Relaxed structures: P63/mmc InGaO3(10-10) on R-3m KHoS2(0001)

2 cells of InGaO3(10-10) on 6 of KHoS2(0001), with [1-210] along [1-100]; the film is strained by +4.3% and −0.2% in the plane and −2.1% along its normal. The learned potential PET-MAD placed the film on the substrate, for up to three pairs of terminations. DFT then relaxed up to 6 Å on each side of the interface, with the rest of the substrate held and the rest of the film rigid, and the same atoms of each slab alone.

The strained slab of P63/mmc InGaO3(10-10) alone (28 Ga, 28 In and 84 O atoms), relaxed in r2SCAN+rVV10:
140
Lattice="-5.9993 -3.4637 0 5.9993 -10.3911 0 0 0 32" pbc="T T F"
O 0.607 -11.268 6.583
O 3.476 -9.612 6.583
O -3.688 -4.133 6.583
O -0.556 -2.325 6.583
Ga 1.459 -12.896 6.851
Ga 4.459 -11.164 6.851
In -1.357 -11.482 7.543
In 1.399 -9.329 7.546
In -4.48 -6.073 7.546
In -1.724 -3.919 7.543
O -0.118 -13.628 7.642
O -2.963 -1.772 7.643
O -3.239 -8.224 7.733
O 0.157 -7.178 7.734
O -0.659 -9.569 8.336
O 2.635 -7.667 8.336
O -2.423 -5.832 8.336
O 0.281 -4.271 8.336
Ga -1.541 -7.7 8.397
Ga 1.458 -5.969 8.397
O 1.962 -10.306 9.425
O -5.044 -5.097 9.425
Ga -0.021 -13.797 9.527
Ga 2.938 -11.996 9.527
O -0.998 -12.107 9.579
O -2.083 -3.296 9.579
O 1.458 -12.896 10.303
O 4.458 -11.165 10.303
In -0.082 -10.264 10.336
In 2.947 -8.515 10.336
In -3.001 -5.138 10.337
In -0.03 -3.424 10.337
O -1.541 -7.701 10.355
O 1.459 -5.97 10.355
O 0.932 -8.523 11.242
O -4.015 -6.878 11.243
O -2.076 -10.241 11.271
Ga -3.044 -8.563 11.277
Ga -0.039 -6.839 11.277
O -1.007 -5.161 11.272
Ga 1.458 -12.897 12.186
O 0.475 -11.207 12.234
Ga 4.458 -11.165 12.186
O 3.474 -9.475 12.234
O -3.557 -4.196 12.235
O -0.558 -2.465 12.235
O -0.041 -13.763 13.083
O 2.958 -12.031 13.083
In -1.541 -11.165 13.155
In 1.459 -9.433 13.155
O -3.041 -8.567 13.229
O -0.041 -6.835 13.229
In -4.542 -5.97 13.156
In -1.542 -4.238 13.156
O -0.557 -9.391 14.076
Ga -1.541 -7.701 14.126
O 2.443 -7.659 14.076
O -2.525 -6.011 14.078
Ga 1.458 -5.969 14.126
O 0.474 -4.28 14.078
Ga -0.042 -13.763 15.002
O -1.025 -12.073 15.049
Ga 2.958 -12.031 15.002
O 1.975 -10.341 15.049
O -5.057 -5.062 15.05
O -2.058 -3.33 15.05
O 1.459 -12.897 15.899
O 4.458 -11.165 15.899
In -0.041 -10.299 15.97
In 2.959 -8.567 15.97
O -1.541 -7.701 16.045
O 1.458 -5.969 16.045
In -3.042 -5.104 15.972
In -0.042 -3.373 15.972
O -2.057 -10.257 16.892
Ga -3.041 -8.567 16.942
O 0.943 -8.525 16.892
O -4.025 -6.877 16.893
Ga -0.042 -6.835 16.942
O -1.025 -5.146 16.893
Ga 1.458 -12.897 17.818
Ga 4.458 -11.165 17.818
O 0.475 -11.207 17.865
O 3.474 -9.475 17.865
O -3.557 -4.196 17.866
O -0.558 -2.465 17.866
O -0.041 -13.763 18.714
O 2.958 -12.031 18.714
In -1.541 -11.165 18.786
In 1.459 -9.433 18.786
In -4.542 -5.97 18.788
In -1.542 -4.238 18.788
O -3.041 -8.567 18.861
O -0.041 -6.835 18.861
O -0.557 -9.391 19.707
O 2.443 -7.659 19.707
O -2.525 -6.011 19.709
O 0.474 -4.28 19.709
Ga -1.541 -7.701 19.758
Ga 1.458 -5.969 19.758
Ga -0.044 -13.763 20.665
O -1.017 -12.071 20.687
Ga 2.956 -12.031 20.665
O 1.982 -10.339 20.687
O -5.065 -5.063 20.687
O -2.066 -3.331 20.687
O 1.456 -12.897 21.568
O 4.455 -11.165 21.568
In -0.017 -10.34 21.605
In 2.983 -8.608 21.605
O -1.538 -7.701 21.632
O 1.461 -5.97 21.632
In -3.066 -5.063 21.607
In -0.067 -3.331 21.607
O -2.07 -10.247 22.436
Ga -3.039 -8.566 22.408
O 0.93 -8.515 22.436
O -4.012 -6.888 22.439
Ga -0.04 -6.835 22.408
O -1.013 -5.156 22.439
Ga 1.456 -12.896 23.528
Ga 4.456 -11.164 23.528
O 0.398 -11.06 23.631
O 3.398 -9.328 23.631
O -3.481 -4.341 23.635
O -0.482 -2.609 23.635
O -0.047 -13.758 24.17
O 2.953 -12.026 24.17
O -3.037 -8.566 24.303
O -0.038 -6.834 24.303
In -1.638 -10.993 24.421
In 1.362 -9.261 24.421
In -4.439 -6.144 24.423
In -1.439 -4.412 24.423
Ga -1.537 -7.701 25.11
Ga 1.463 -5.969 25.11
O -0.625 -9.278 25.423
O 2.374 -7.546 25.423
O -2.449 -6.125 25.428
O 0.551 -4.393 25.428
